Relaxed crystal structures

Cd4ZnS5 (R3m), relaxed in r2SCAN+rVV10:
{"group": "R3m", "cell": {"a": 4.057, "c": 50.185}, "sites": [["Cd", "3a", 0, 0, 0], ["Cd", "3a", 0, 0, 0.1962], ["Cd", "3a", 0, 0, 0.402], ["Cd", "3a", 0, 0, 0.5981], ["Zn", "3a", 0, 0, 0.7986], ["S", "3a", 0, 0, 0.0502], ["S", "3a", 0, 0, 0.2465], ["S", "3a", 0, 0, 0.4524], ["S", "3a", 0, 0, 0.6483], ["S", "3a", 0, 0, 0.8448]]}

Cd4ZnS5 (Cmc21), relaxed in r2SCAN+rVV10:
{"group": "Cmc2_1", "cell": {"a": 20.438, "b": 7.039, "c": 6.607}, "sites": [["Zn", "4a", 0, 0.1601, 0], ["Cd", "8b", 0.1963, 0.1666, 0.0023], ["Cd", "8b", 0.4053, 0.1696, 0.0022], ["S", "4a", 0, 0.1425, 0.3548], ["S", "8b", 0.1994, 0.1746, 0.3852], ["S", "8b", 0.4082, 0.174, 0.3866]]}

CuCdAlS3 (Cm), relaxed in r2SCAN+rVV10:
{"group": "Cm", "cell": {"a": 12.766, "b": 3.82, "c": 5.507, "beta": 115.36}, "sites": [["Cu", "2a", 0, 0, 0], ["Cd", "2a", 0.331, 0, 0.3161], ["Al", "2a", 0.6574, 0, 0.6326], ["S", "2a", 0.1495, 0, 0.8642], ["S", "2a", 0.5081, 0, 0.2309], ["S", "2a", 0.8286, 0, 0.6119]]}

CuCdAlS3 (C222), relaxed in r2SCAN+rVV10:
{"group": "C222", "cell": {"a": 5.402, "b": 16.527, "c": 5.444}, "sites": [["Cd", "2a", 0, 0, 0], ["Cd", "2c", 0.5, 0, 0.5], ["Cu", "4g", 0, 0.6754, 0], ["Al", "4h", 0, 0.1728, 0.5], ["S", "8l", 0.2467, 0.0986, 0.2505], ["S", "4k", 0.25, 0.25, 0.7425]]}

Ag2CdSnSeS3 (Cm), relaxed in r2SCAN+rVV10:
{"group": "Cm", "cell": {"a": 8.214, "b": 8.092, "c": 7.252, "beta": 124.16}, "sites": [["Ag", "4b", 0, 0.2295, 0], ["Cd", "2a", 0.4849, 0, 0.481], ["Sn", "2a", 0.9853, 0, 0.4856], ["Se", "2a", 0.3576, 0, 0.7452], ["S", "2a", 0.8603, 0, 0.7182], ["S", "4b", 0.3681, 0.261, 0.2417]]}

Ag2CdSnSeS3 (Pc), relaxed in r2SCAN+rVV10:
{"group": "Pn", "cell": {"a": 8.227, "b": 7.158, "c": 6.794, "beta": 89.74}, "sites": [["Ag", "2a", 0, 0.1541, 0.495], ["Ag", "2a", 0.2666, 0.339, 0.0393], ["Sn", "2a", 0.005, 0.8217, 0.0181], ["Cd", "2a", 0.7558, 0.3267, 0.0214], ["Se", "2a", 0.0146, 0.1525, 0.8875], ["S", "2a", 0.005, 0.8199, 0.3736], ["S", "2a", 0.261, 0.3342, 0.4065], ["S", "2a", 0.7461, 0.3337, 0.3959]]}
